Relaxed surfaces of NaBa2La5Zn16Al8 (Pmmm)

Miller indices refer to the conventional cell with roughly a = 4.3 Å, b = 4.3 Å, c = 38.0 Å. A slab's termination, or an adsorbate's site, needn't be the most stable one. Unless it was free, the lattice is the bulk crystal's, which may come from another functional.

A (113) slab (32 Al, 8 Ba, 20 La, 4 Na and 64 Zn atoms), relaxed in r2SCAN+rVV10 with the first 65 atoms held:
128
Lattice="6.0326 0 0 2.979 38.9889 0 0 0 30.127" pbc="T T F"
La 6.07 26.791 12.146
Al 1.564 7.394 12.169
Al 4.58 7.396 12.169
Zn 6.082 14.443 12.3
Zn 3.054 28.165 12.473
La 3.066 15.644 12.587
Zn 3.078 3.124 12.7
Zn 6.082 16.845 12.873
La 6.095 4.497 13.028
Al 4.568 23.894 13.005
Al 7.584 23.893 13.005
Zn 7.572 37.614 13.177
Zn 3.078 5.578 13.286
Al 1.564 12.66 13.425
Al 4.58 12.658 13.425
Ba 1.576 0.023 13.511
Zn 3.066 19.716 13.558
La 6.082 20.895 13.84
Zn 6.07 33.59 13.768
Zn 4.593 1.55 13.875
Zn 6.095 8.466 13.975
Zn 3.066 22.122 14.133
Na 3.054 34.789 14.054
Zn 4.568 29.038 14.232
La 3.078 9.694 14.268
Zn 6.07 35.987 14.34
Zn 6.095 10.872 14.549
Ba 7.584 30.566 14.597
Al 1.564 17.928 14.682
Al 4.58 17.931 14.683
Zn 6.082 25.011 14.822
Zn 4.568 31.964 14.93
Al 1.576 6.696 15.103
Al 4.593 6.694 15.103
La 3.066 26.091 15.08
Zn 3.078 13.743 15.234
Zn 6.082 27.465 15.407
La 6.095 14.944 15.521
Zn 6.107 2.424 15.634
Zn 3.078 16.145 15.807
Al 4.58 23.193 15.938
Al 7.597 23.194 15.939
La 3.091 3.797 15.962
Zn 4.568 36.914 16.111
Zn 6.107 4.878 16.22
Al 1.576 11.958 16.359
Al 4.593 11.96 16.359
Ba 7.584 38.312 16.445
Zn 6.095 19.016 16.492
Zn 3.066 32.89 16.702
Zn 1.589 0.85 16.809
La 3.078 20.195 16.774
Zn 3.091 7.766 16.909
Na 6.082 34.089 16.988
Zn 6.095 21.422 17.066
La 6.107 8.994 17.202
Zn 7.597 28.338 17.166
Zn 3.066 35.287 17.274
Zn 3.091 10.172 17.483
Ba 4.58 29.866 17.531
Al 1.576 17.231 17.617
Al 4.593 17.228 17.616
Zn 3.078 24.311 17.756
Zn 7.597 31.264 17.864
La 6.095 25.391 18.013
Ba 7.067 31.503 7.948
Na 3.911 36.075 8.229
Zn 3.986 30.315 8.827
Zn 3.986 32.949 8.972
Zn 5.994 26.231 9.158
La 2.94 27.351 9.241
Zn 6.099 34.17 9.436
Zn 5.85 28.72 9.466
Zn 6.734 36.658 9.584
Ba 4.668 0.931 10.221
Al 4.385 24.51 10.173
Al 7.68 24.52 10.172
Zn 8.438 34.505 10.241
Zn 4.745 38.278 10.231
Zn 6.07 20.301 10.844
La 3.045 21.535 10.932
Zn 7.642 29.773 10.921
Zn 1.592 2.002 11.076
Zn 6.057 22.778 11.107
Zn 8.747 36.898 11.066
Zn 3.072 9.2 11.155
La 6.09 10.364 11.396
Zn 7.329 32.602 11.439
Zn 3.072 11.601 11.654
Na 5.209 35.488 11.691
Al 1.676 18.558 11.774
Al 4.446 18.56 11.768
Ba 4.422 31.32 11.761
Zn 3.04 25.745 12.004
Al 1.623 5.951 18.046
Al 4.583 5.955 18.05
Zn 3.171 26.762 18.098
Zn 6.104 13.012 18.158
La 3.086 14.258 18.414
Zn 6.1 15.397 18.61
Zn 3.017 1.526 18.755
La 6.126 3.006 18.778
Al 4.689 22.582 18.85
Al 7.495 22.587 18.859
Zn 3.115 4.022 19.027
Zn 7.623 36.447 18.966
Al 1.586 11.28 19.323
Al 4.597 11.28 19.323
Zn 3.084 18.359 19.513
La 6.098 19.602 19.682
Ba 4.591 37.497 19.699
Zn 3.076 20.827 19.763
Zn 6.135 6.97 19.878
Zn 7.564 38.967 19.97
La 3.107 8.301 20.191
Zn 6.116 9.347 20.395
Al 1.418 16.632 20.44
Al 4.753 16.632 20.441
Al 1.779 5.276 20.854
Al 4.509 5.256 20.851
Zn 3.092 12.515 21.198
La 6.107 13.72 21.345
Zn 0.174 1.179 21.386
Zn 3.088 14.98 21.403
La 3.193 2.48 21.797
Zn 6.203 3.611 21.894
Al 1.472 10.743 22.019
Al 4.721 10.746 22.018

A (001) slab (16 Al, 4 Ba, 10 La, 2 Na and 32 Zn atoms), relaxed in r2SCAN+rVV10 with the first 50 atoms held:
64
Lattice="4.2569 0 0 0 8.5489 0 0 0 52.492" pbc="T T F"
Zn 0 2.137 13.452
Zn 0 6.412 13.452
Zn 0 0 14.71
Zn 0 4.274 14.71
La 2.128 2.137 16.122
La 2.128 6.412 16.122
Zn 0 0 17.233
Zn 0 4.274 17.233
Al 2.128 0 18.742
Al 0 2.137 18.74
Al 2.128 4.274 18.742
Al 0 6.412 18.74
Zn 2.128 2.137 20.202
Zn 2.128 6.412 20.202
La 0 0 21.464
La 0 4.274 21.464
Zn 2.128 2.137 22.676
Zn 2.128 6.412 22.676
Al 2.128 0 24.152
Al 0 2.137 24.154
Al 2.128 4.274 24.152
Al 0 6.412 24.154
Zn 0 0 25.628
Zn 0 4.274 25.628
La 2.128 2.137 26.862
La 2.128 6.412 26.862
Zn 0 0 28.097
Zn 0 4.274 28.097
Al 2.128 0 29.572
Al 0 2.137 29.57
Al 2.128 4.274 29.572
Al 0 6.412 29.57
Zn 2.128 2.137 31.049
Zn 2.128 6.412 31.049
La 0 0 32.26
La 0 4.274 32.26
Zn 2.128 2.137 33.522
Zn 2.128 6.412 33.522
Al 2.128 0 34.983
Al 0 2.137 34.984
Al 2.128 4.274 34.983
Al 0 6.412 34.984
Zn 0 0 36.492
Zn 0 4.274 36.492
La 2.128 2.137 37.602
La 2.128 6.412 37.602
Zn 0 0 39.014
Zn 0 4.274 39.014
Zn 0 2.137 40.272
Zn 0 6.412 40.272
Na 0 0 8.102
Na 0 4.274 8.108
Zn 2.128 2.137 9.178
Zn 2.128 6.412 9.178
Zn 0 2.136 10.38
Zn 0 6.413 10.38
Ba 2.128 0 11.911
Ba 2.128 4.274 11.909
Ba 2.128 4.274 41.597
Ba 2.128 0 42.088
Zn 0 2.447 43.306
Zn 0 6.102 43.306
Zn 2.128 2.955 44.5
Zn 2.128 5.593 44.5

A (113) slab (32 Al, 8 Ba, 20 La, 4 Na and 64 Zn atoms), relaxed in r2SCAN+rVV10 with the first 51 atoms held:
128
Lattice="6.0326 0 0 2.979 38.9889 0 0 0 28.2605" pbc="T T F"
Zn 6.02 36.39 11.901
Zn 4.543 4.35 12.009
La 6.033 23.695 11.973
Zn 6.045 11.266 12.109
Na 3.004 37.589 12.187
Zn 3.016 24.923 12.266
La 3.029 12.494 12.401
Zn 4.518 31.839 12.366
Zn 6.02 38.788 12.473
Zn 6.045 13.672 12.683
Ba 7.534 33.366 12.73
Al 4.531 20.731 12.816
Al 7.547 20.728 12.816
Zn 6.033 27.811 12.955
Zn 4.518 34.764 13.064
Al 1.527 9.496 13.237
Al 4.543 9.494 13.236
La 3.016 28.891 13.213
Zn 3.029 16.544 13.368
Zn 6.033 30.265 13.541
La 6.045 17.744 13.654
Zn 6.057 5.224 13.768
Zn 3.029 18.945 13.941
La 3.041 6.597 14.095
Al 4.531 25.993 14.072
Al 7.547 25.995 14.072
Zn 1.539 0.725 14.245
Zn 6.057 7.678 14.353
Al 1.527 14.758 14.492
Al 4.543 14.76 14.493
Ba 4.555 2.123 14.578
Zn 6.045 21.816 14.626
Zn 3.016 35.69 14.835
Zn 1.539 3.65 14.943
La 3.029 22.995 14.907
Zn 3.041 10.566 15.042
Na 6.033 36.889 15.121
Zn 6.045 24.223 15.2
La 6.057 11.794 15.335
Zn 7.547 31.139 15.3
Zn 3.016 38.088 15.407
Zn 3.041 12.972 15.617
Al 4.543 20.028 15.75
Ba 4.531 32.666 15.664
Al 7.559 20.031 15.75
Zn 3.029 27.111 15.889
Zn 7.547 34.064 15.998
La 6.045 28.191 16.147
Al 1.539 8.794 16.17
Al 4.555 8.796 16.17
Zn 6.057 15.844 16.302
Zn 5.999 6.989 8.035
La 2.979 8.333 8.224
Ba 4.508 3.839 8.277
Al 4.413 27.271 8.409
Al 7.621 27.271 8.408
Zn 1.475 2.607 8.531
Zn 5.994 9.414 8.523
Zn 1.537 5.234 8.807
Zn 6.029 22.998 8.994
La 3.007 24.282 9.08
Zn 3.016 11.906 9.172
Zn 6.023 25.467 9.227
Zn 8.734 37.34 9.274
Na 5.84 38.517 9.32
Zn 6.048 0.78 9.414
La 6.035 13.107 9.498
Ba 4.392 34.215 9.544
Zn 7.345 32.712 9.709
Zn 3.022 14.3 9.774
Al 1.671 21.342 9.971
Al 4.364 21.342 9.97
Zn 2.993 28.625 10.063
Zn 7.418 35.41 10.069
La 5.998 29.6 10.253
Al 1.53 10.22 10.383
Al 4.494 10.226 10.402
Zn 3.123 5.98 10.605
Zn 6.037 17.182 10.579
La 3.022 18.375 10.713
Zn 2.885 31.016 10.69
Zn 6.038 19.623 10.907
Al 4.528 26.671 11.11
Al 7.522 26.668 11.111
Zn 4.473 1.609 11.161
La 6.05 7.296 11.193
Zn 3.026 8.371 11.422
Al 1.543 15.409 11.541
Al 4.508 15.408 11.54
Ba 1.523 2.922 11.662
Zn 3.019 22.554 11.808
La 3.039 17.062 16.532
Zn 3.177 4.448 16.618
Zn 6.054 18.215 16.748
Zn 2.961 29.525 16.685
Al 4.555 25.315 16.911
Al 7.565 25.309 16.895
La 6.089 5.876 17.034
Zn 4.686 0.096 17.237
Zn 3.063 6.835 17.223
Al 1.542 14.111 17.452
Al 4.541 14.111 17.453
Zn 4.759 2.766 17.6
Zn 3.037 21.189 17.661
Ba 1.677 1.271 17.784
La 6.056 22.428 17.867
Zn 6.06 34.732 17.899
Zn 6.067 9.893 17.98
Na 3.215 35.99 17.998
Zn 6.362 37.156 18.038
Zn 3.043 23.631 18.05
La 3.049 11.15 18.331
Zn 6.06 12.231 18.535
Zn 4.543 30.28 18.488
Al 4.709 19.458 18.565
Al 7.398 19.457 18.566
Zn 6.092 26.089 18.815
Zn 4.619 32.905 18.822
Al 1.633 8.134 18.898
Al 4.474 8.141 18.898
Ba 7.611 31.685 18.96
La 3.075 27.153 19.076
Zn 3.041 15.352 19.337
Zn 6.088 28.519 19.286
La 6.056 16.561 19.479
Zn 3.037 17.817 19.527
Al 1.405 13.608 20.168
Al 4.681 13.61 20.168

A (112) slab (32 Al, 8 Ba, 20 La, 4 Na and 64 Zn atoms), relaxed in r2SCAN+rVV10 with the first 46 atoms held:
128
Lattice="6.0326 0 0 -0.0248 38.4011 0 0 0 28.5668" pbc="T T F"
Zn 3.041 13.645 12.136
Zn 1.539 4.298 12.177
Zn 0.025 16.56 12.6
Al 1.527 26.035 12.58
Al 4.543 26.037 12.58
Zn 0.012 35.763 12.6
La 3.041 17.779 12.794
Na 3.029 36.98 12.794
Al 1.539 9.521 13.007
Al 4.555 9.523 13.008
Zn 0.025 18.998 12.988
Zn 0.012 38.197 12.988
Zn 4.543 31.26 13.411
Zn 3.041 21.913 13.452
La 0.025 23.11 13.642
Ba 1.527 32.811 13.658
Zn 3.041 24.356 13.84
Zn 3.054 5.304 13.864
Al 1.539 14.868 13.858
Al 4.555 14.866 13.858
Zn 4.543 34.23 13.884
La 0.037 6.698 14.086
Zn 3.054 7.795 14.26
Zn 0.025 27.289 14.307
La 3.041 28.386 14.481
Zn 4.568 0.855 14.683
Zn 0.037 10.728 14.727
Al 1.539 20.216 14.709
Al 4.555 20.219 14.709
Zn 0.025 29.78 14.703
Ba 1.552 2.274 14.909
La 3.054 11.974 14.925
Zn 0.037 13.171 15.115
Zn 4.568 3.825 15.156
Zn 3.054 16.086 15.579
Al 1.539 25.563 15.559
Al 4.555 25.562 15.559
Zn 3.041 35.289 15.579
La 0.037 17.305 15.773
Na 0.025 36.506 15.773
Al 1.552 9.049 15.987
Al 4.568 9.047 15.986
Zn 3.054 18.524 15.967
Zn 3.041 37.723 15.966
Zn 0.037 21.44 16.43
Zn 1.539 30.786 16.39
Zn 3.001 6.637 8.032
La 6.005 8.008 8.119
Al 1.474 15.748 8.134
Al 4.603 15.747 8.133
Zn 2.985 9.093 8.303
Ba 1.515 3.5 8.472
Zn 4.519 2.29 8.836
Zn 4.574 4.926 8.897
Zn 0.014 11.44 8.866
La 3.034 12.78 8.951
Zn 0.021 13.871 9.08
Zn 3.041 17.17 9.563
La 0.025 18.327 9.823
Al 1.616 26.432 9.82
Al 4.441 26.436 9.821
Zn 3.045 0.548 9.856
Zn 2.73 36.516 9.905
Na 5.867 37.686 9.866
Zn 3.039 19.541 10.139
Al 1.541 9.949 10.207
Al 4.508 9.942 10.186
Ba 4.423 33.422 10.418
Zn 0.122 5.787 10.636
Zn 0.02 22.267 10.569
La 3.031 23.486 10.654
Zn 1.344 31.942 10.69
Al 1.514 15.327 10.836
Al 4.567 15.326 10.836
Zn 0.016 24.706 10.785
Zn 1.418 34.654 10.852
La 3.046 7.123 11.164
Zn 0.021 8.214 11.305
Zn 3.022 27.896 11.367
Zn 1.473 1.502 11.537
La -0.003 28.875 11.478
Zn 3.043 11.236 11.797
Al 1.533 20.679 11.803
Al 4.546 20.677 11.803
Zn 2.91 30.324 11.802
Ba 4.55 2.844 11.94
La 0.026 12.424 11.995
La 3.052 22.661 16.571
Ba 4.561 32.24 16.626
Zn 0.168 4.76 16.765
Al 1.545 14.405 16.764
Al 4.565 14.407 16.764
Zn 0.035 23.849 16.77
Zn 1.606 33.583 17.03
La 3.082 6.21 17.089
Zn 0.056 7.188 17.2
Zn 3.058 26.87 17.261
La 0.032 27.961 17.403
Zn 1.66 0.43 17.715
Al 1.564 19.758 17.731
Al 4.543 19.759 17.731
Zn 3.062 10.378 17.782
Zn 1.734 3.142 17.877
La 0.048 11.598 17.912
Zn 2.957 29.298 17.931
Zn 3.059 12.817 17.998
Ba 4.688 1.662 18.149
Zn 0.039 15.543 18.428
Al 1.537 25.135 18.36
Al 4.603 25.142 18.38
Al 4.669 8.649 18.746
Al 1.463 8.652 18.747
La 3.054 16.757 18.744
Zn 0.033 34.537 18.711
Na 3.22 35.8 18.701
Zn 0.323 36.97 18.662
Zn 0.038 17.915 19.004
Zn 3.057 21.213 19.487
La 0.044 22.305 19.616
Zn 3.065 23.644 19.7
Zn 4.536 30.158 19.669
Zn 4.592 32.794 19.731
Ba 1.563 31.584 20.095
Zn 0.093 25.991 20.264
Al 1.605 19.337 20.433
Al 4.508 19.337 20.434
La 3.106 27.076 20.448
Zn 0.077 28.447 20.535

A (112) slab (32 Al, 8 Ba, 20 La, 4 Na and 64 Zn atoms), relaxed in r2SCAN+rVV10 with the first 46 atoms held:
128
Lattice="6.0326 0 0 -0.0248 38.4011 0 0 0 27.6686" pbc="T T F"
Zn 1.539 4.298 11.728
Zn 3.041 13.645 11.687
Al 1.527 26.035 12.131
Al 4.543 26.037 12.131
Zn 0.025 16.56 12.151
Zn 0.012 35.763 12.151
La 3.041 17.779 12.345
Na 3.029 36.98 12.345
Zn 0.025 18.998 12.539
Zn 0.012 38.197 12.538
Al 1.539 9.521 12.558
Al 4.555 9.523 12.559
Zn 3.041 21.913 13.003
Zn 4.543 31.26 12.962
La 0.025 23.11 13.193
Ba 1.527 32.811 13.209
Zn 3.054 5.304 13.415
Al 1.539 14.868 13.409
Al 4.555 14.866 13.409
Zn 3.041 24.356 13.391
Zn 4.543 34.23 13.435
La 0.037 6.698 13.636
Zn 3.054 7.795 13.811
Zn 0.025 27.289 13.858
La 3.041 28.386 14.032
Zn 4.568 0.855 14.234
Zn 0.037 10.728 14.277
Al 1.539 20.216 14.26
Al 4.555 20.219 14.26
Zn 0.025 29.78 14.254
Ba 1.552 2.274 14.46
La 3.054 11.974 14.476
Zn 4.568 3.825 14.706
Zn 0.037 13.171 14.666
Zn 3.054 16.086 15.13
Al 1.539 25.563 15.11
Al 4.555 25.562 15.11
Zn 3.041 35.289 15.13
La 0.037 17.305 15.324
Na 0.025 36.506 15.324
Al 1.552 9.049 15.537
Al 4.568 9.047 15.537
Zn 3.054 18.524 15.518
Zn 3.041 37.723 15.517
Zn 1.539 30.786 15.941
Zn 0.037 21.44 15.981
Zn 5.958 28.109 8.135
Ba 1.405 3.435 8.213
La 2.936 29.254 8.157
Zn 4.425 2.077 8.464
Zn 0.021 11.704 8.521
Al 1.405 20.995 8.508
Al 4.661 20.999 8.509
Zn 5.952 30.569 8.474
La 3.041 12.938 8.608
Zn 0.026 14.143 8.73
Zn 4.39 4.664 9.024
Zn 3.04 16.833 9.28
La 0.023 18.067 9.332
Al 1.628 26.542 9.278
Al 4.348 26.514 9.263
Zn 2.858 0.445 9.399
Zn 3.036 19.283 9.43
Na 5.758 37.646 9.427
Zn 2.625 36.43 9.494
Al 1.65 10.045 9.616
Al 4.426 10.043 9.607
Zn 1.506 31.904 9.818
Ba 4.478 33.401 9.855
Zn 0.018 22.496 10.03
La 3.025 23.569 10.163
Zn -0.002 24.9 10.348
Zn 1.433 34.508 10.429
Zn 5.988 5.845 10.518
Al 1.491 15.267 10.489
Al 4.592 15.266 10.489
La 3.019 7.199 10.633
Zn 0.012 8.347 10.724
Zn 3.028 27.883 11.015
Zn 1.389 1.478 11.089
Zn 3.107 30.407 11.092
Al 1.526 20.653 11.239
Al 4.552 20.652 11.236
La 0.008 28.938 11.18
Zn 3.044 11.243 11.409
Ba 4.476 2.76 11.568
La 0.027 12.441 11.597
La 3.051 22.643 16.071
Ba 4.635 32.324 16.101
Zn 0.034 23.841 16.26
Al 1.552 14.431 16.429
Al 4.559 14.432 16.432
La 3.071 6.147 16.489
Zn 6.004 4.677 16.576
Zn 1.69 33.607 16.58
Zn 0.051 7.201 16.653
Zn 3.066 26.738 16.945
La 0.059 27.886 17.035
Zn 1.646 0.576 17.24
Al 1.587 19.818 17.179
Al 4.519 19.818 17.18
Zn 3.123 29.239 17.151
Zn 3.08 10.184 17.321
La 0.053 11.515 17.506
Zn 3.061 12.588 17.638
Ba 4.633 1.683 17.813
Zn 1.572 3.181 17.851
Al 1.428 25.04 18.053
Al 4.685 25.042 18.062
Zn 0.042 15.801 18.238
Na 3.328 35.839 18.241
Zn 0.428 37.055 18.174
La 3.055 17.018 18.336
Zn 0.221 34.639 18.27
Al 1.45 8.542 18.39
Al 4.762 8.57 18.406
Zn 0.039 18.251 18.388
Zn 4.721 30.42 18.644
Zn 3.053 20.941 18.939
La 0.037 22.146 19.061
Zn 3.057 23.38 19.148
Zn 3.159 4.515 19.195
Al 1.673 14.089 19.16
Al 4.45 14.085 19.159
Zn 4.686 33.008 19.204
La 0.143 5.83 19.511
Zn 3.153 6.975 19.534
Ba 1.673 31.65 19.455

A (012) slab (24 Al, 6 Ba, 15 La, 3 Na and 48 Zn atoms), relaxed in r2SCAN+rVV10 with the first 57 atoms held:
96
Lattice="4.2569 0 0 0 38.8759 0 0 0 31.8457" pbc="T T F"
Zn 2.128 2.612 12.386
Al 2.128 12.456 12.358
Zn 0 30.712 12.625
Zn 0 10.984 12.69
La 2.128 20.848 12.657
Zn 2.128 0.208 12.928
Al 2.128 29.239 12.956
Zn 0 8.523 13.245
Zn 0 37.804 13.217
Al 0 18.206 13.253
Zn 2.128 16.764 13.578
La 0 26.584 13.555
Ba 2.128 5.764 13.866
Zn 0 34.87 13.878
Zn 2.128 14.351 14.122
Al 2.128 23.962 14.146
Al 0 12.925 14.443
Zn 0 22.522 14.471
La 2.128 32.265 14.465
Na 0 1.88 14.742
La 2.128 10.37 15.019
Zn 0 20.114 15.014
Al 0 29.711 15.041
Al 2.128 18.674 15.338
Zn 2.128 28.285 15.362
Zn 0 7.766 15.606
Ba 2.128 36.872 15.618
La 0 16.052 15.929
Zn 2.128 25.872 15.906
Al 0 24.429 16.231
Zn 0 34.112 16.24
Zn 0 4.832 16.267
Al 2.128 13.396 16.528
Zn 2.128 3.552 16.556
La 2.128 21.788 16.827
Zn 0 31.652 16.794
Zn 0 11.924 16.86
Zn 2.128 1.148 17.098
Al 2.128 30.179 17.126
Zn 0 9.463 17.414
Al 0 19.146 17.422
Zn 0 38.744 17.387
Zn 2.128 17.704 17.748
La 0 27.524 17.725
Ba 2.128 6.704 18.036
Zn 0 35.81 18.048
Zn 2.128 15.291 18.292
Al 2.128 24.902 18.316
Al 0 13.865 18.613
Zn 0 23.462 18.64
La 2.128 33.205 18.635
Na 0 2.82 18.912
La 2.128 11.31 19.189
Zn 0 21.054 19.183
Al 0 30.651 19.211
Al 2.128 19.614 19.508
Zn 2.128 29.225 19.532
Zn 0 31.819 7.953
Zn 0 29.376 8.45
Al 2.128 28.105 8.812
La 0 25.61 9.411
Zn 0 33.648 9.595
Al 2.128 23.076 10.024
La 2.128 31.226 10.232
Zn 0 21.608 10.313
Na 0 0.964 10.813
Zn 0 19.149 10.853
Al 0 28.721 10.933
Al 2.128 17.684 11.22
Zn 2.128 27.32 11.231
Ba 2.128 35.88 11.34
La 0 15.108 11.782
Zn 2.128 24.937 11.756
Zn 0 33.162 12.047
Al 0 23.509 12.063
Zn 0 3.753 12.156
Zn 0 8.678 19.851
Ba 2.128 37.758 19.88
Zn 2.128 26.768 20.092
La 0 17.036 20.152
Al 0 25.302 20.383
Zn 0 5.951 20.537
Zn 2.128 4.595 20.685
Al 2.128 14.349 20.688
Zn 2.128 2.157 21.048
Zn 0 12.9 21.039
La 2.128 22.734 20.974
Zn 0 1.015 21.442
Zn 0 10.475 21.544
Al 0 20.163 21.555
Zn 2.128 18.717 21.931
Ba 2.128 7.768 22.443
Zn 2.128 16.251 22.453
Al 0 14.848 22.75
La 2.128 12.562 23.404
Zn 0 10.194 23.955

A (100) slab (24 Al, 6 Ba, 15 La, 3 Na and 48 Zn atoms), relaxed in r2SCAN+rVV10 with the first 32 atoms held:
96
Lattice="4.2744 0 0 0 37.9243 0 0 0 26.4422" pbc="T T F"
Zn 2.137 1.232 12.157
Ba 0 3.982 12.157
La 2.137 8.222 12.157
Al 0 10.842 12.157
Zn 2.137 12.302 12.157
Zn 2.137 14.776 12.157
Al 0 16.252 12.157
La 2.137 18.962 12.157
Al 0 21.672 12.157
Zn 2.137 23.149 12.157
Zn 2.137 25.622 12.157
Al 0 27.083 12.157
La 2.137 29.702 12.157
Ba 0 33.943 12.157
Zn 2.137 36.692 12.157
Na 0 0 14.285
Zn 2.137 2.545 14.285
Zn 2.137 5.552 14.285
Zn 0 6.81 14.285
Zn 0 9.333 14.285
Al 2.137 10.84 14.285
La 0 13.564 14.285
Al 2.137 16.254 14.285
Zn 0 17.728 14.285
Zn 0 20.197 14.285
Al 2.137 21.67 14.285
La 0 24.36 14.285
Al 2.137 27.084 14.285
Zn 0 28.592 14.285
Zn 0 31.114 14.285
Zn 2.137 32.372 14.285
Zn 2.137 35.38 14.285
Ba 0 3.924 7.733
Ba 0 34 7.733
Al 0 10.824 7.918
Zn 2.137 12.283 7.896
Zn 2.137 14.822 7.873
Al 0 16.335 7.916
La 2.137 18.962 7.903
Al 0 21.589 7.916
Zn 2.137 23.103 7.873
Zn 2.137 25.641 7.896
Al 0 27.101 7.918
Zn 2.137 1.221 8.001
La 2.137 8.426 7.95
La 2.137 29.499 7.95
Zn 2.137 36.703 8.001
Zn 2.137 5.554 9.774
Zn 0 6.798 9.811
Zn 0 31.126 9.811
Zn 2.137 32.37 9.774
Zn 2.137 2.65 9.994
La 0 13.58 9.957
Al 2.137 16.282 10.017
Zn 0 17.736 10.04
Zn 0 20.188 10.04
Al 2.137 21.642 10.017
La 0 24.345 9.957
Zn 2.137 35.274 9.994
Na 0 0 10.128
Zn 0 9.331 10.051
Al 2.137 10.843 10.05
Al 2.137 27.081 10.05
Zn 0 28.593 10.051
Ba 0 4.006 16.397
Al 0 10.884 16.397
Zn 2.137 12.318 16.4
Zn 2.137 14.771 16.406
Al 0 16.233 16.428
Al 0 21.692 16.428
Zn 2.137 23.153 16.406
Zn 2.137 25.607 16.4
Al 0 27.04 16.397
Ba 0 33.918 16.397
Zn 2.137 1.249 16.496
La 2.137 8.224 16.465
La 2.137 18.962 16.501
La 2.137 29.701 16.465
Zn 2.137 36.675 16.496
Zn 0 6.835 18.415
Zn 0 31.089 18.415
Na 0 0 18.478
Zn 2.137 5.446 18.535
Zn 0 9.423 18.517
Al 2.137 10.908 18.52
La 0 13.568 18.539
Al 2.137 16.18 18.527
Al 2.137 21.745 18.527
La 0 24.356 18.539
Al 2.137 27.016 18.52
Zn 0 28.501 18.517
Zn 2.137 32.478 18.535
Zn 2.137 2.803 18.56
Zn 0 17.688 18.573
Zn 0 20.236 18.573
Zn 2.137 35.121 18.56

A (011) slab (24 Al, 6 Ba, 15 La, 3 Na and 48 Zn atoms), relaxed in r2SCAN+rVV10 with the first 42 atoms held:
96
Lattice="4.2569 0 0 0 38.1645 0 0 0 29.5986" pbc="T T F"
La 0 14.436 12.13
Zn 0 33.366 12.148
Al 2.128 11.731 12.435
La 2.128 30.712 12.447
Zn 0 10.231 12.604
Al 0 28.111 12.74
Zn 0 7.725 12.887
Zn 2.128 26.658 12.904
Ba 2.128 4.914 13.204
Zn 2.128 24.2 13.181
Al 0 22.731 13.346
Na 0 0.957 13.65
La 2.128 20.04 13.65
Al 0 17.349 13.953
Zn 2.128 15.88 14.118
Ba 2.128 35.165 14.095
Zn 2.128 13.422 14.395
Zn 0 32.355 14.412
Al 0 11.969 14.559
Zn 0 29.848 14.695
La 2.128 9.367 14.852
Al 2.128 28.348 14.864
Zn 0 6.714 15.151
La 0 25.643 15.169
Zn 0 3.725 15.488
Al 2.128 22.972 15.47
Zn 2.128 2.421 15.635
Zn 0 21.506 15.635
Zn 0 19.052 15.912
Zn 2.128 38.137 15.911
Al 2.128 17.586 16.077
Zn 0 36.833 16.058
La 0 14.915 16.378
Zn 0 33.844 16.395
Al 2.128 12.21 16.683
La 2.128 31.191 16.694
Zn 0 10.71 16.852
Al 0 28.589 16.987
Zn 0 8.203 17.134
Zn 2.128 27.137 17.151
Zn 2.128 24.678 17.428
Ba 2.128 5.393 17.451
Zn 0 32.295 7.839
La 2.128 29.903 8.107
Al 0 27.567 8.531
Zn 2.128 26.134 8.676
Zn 2.128 23.628 8.933
Al 0 22.149 9.147
La 2.128 19.553 9.43
Na 0 0.561 9.66
Ba 2.128 34.565 9.661
Al 0 16.939 9.754
Zn 2.128 15.439 9.877
Zn 2.128 12.934 10.16
Zn 0 31.8 10.216
Al 0 11.465 10.346
Zn 0 29.334 10.427
La 2.128 9.015 10.625
Al 2.128 27.849 10.625
Zn 0 6.114 10.928
La 0 25.106 10.871
Zn 0 3.468 11.085
Al 2.128 22.451 11.235
Zn 2.128 2.026 11.321
Zn 0 21.01 11.416
Zn 2.128 37.641 11.546
Zn 0 18.582 11.688
Zn 0 36.257 11.655
Al 2.128 17.13 11.833
Al 0 23.232 17.604
Na 0 1.597 17.759
La 2.128 20.527 17.975
Al 0 17.81 18.211
Zn 2.128 16.356 18.351
Ba 2.128 35.593 18.47
Zn 2.128 13.924 18.611
Zn 0 32.649 18.566
Al 0 12.492 18.767
Zn 0 30.175 18.987
La 2.128 9.868 19.122
Al 2.128 28.75 19.108
La 0 26.132 19.4
Zn 0 7.162 19.49
Zn 2.128 0.617 19.744
Al 2.128 23.52 19.687
Zn 2.128 3.056 19.873
Zn 0 4.363 19.877
Zn 0 22.02 19.899
Zn 0 19.494 20.182
Zn 0 37.688 20.159
Al 2.128 17.988 20.302
La 0 15.394 20.606
Al 2.128 12.785 20.885
Zn 0 11.349 21.071
Zn 0 8.83 21.301
Ba 2.128 6.004 21.837
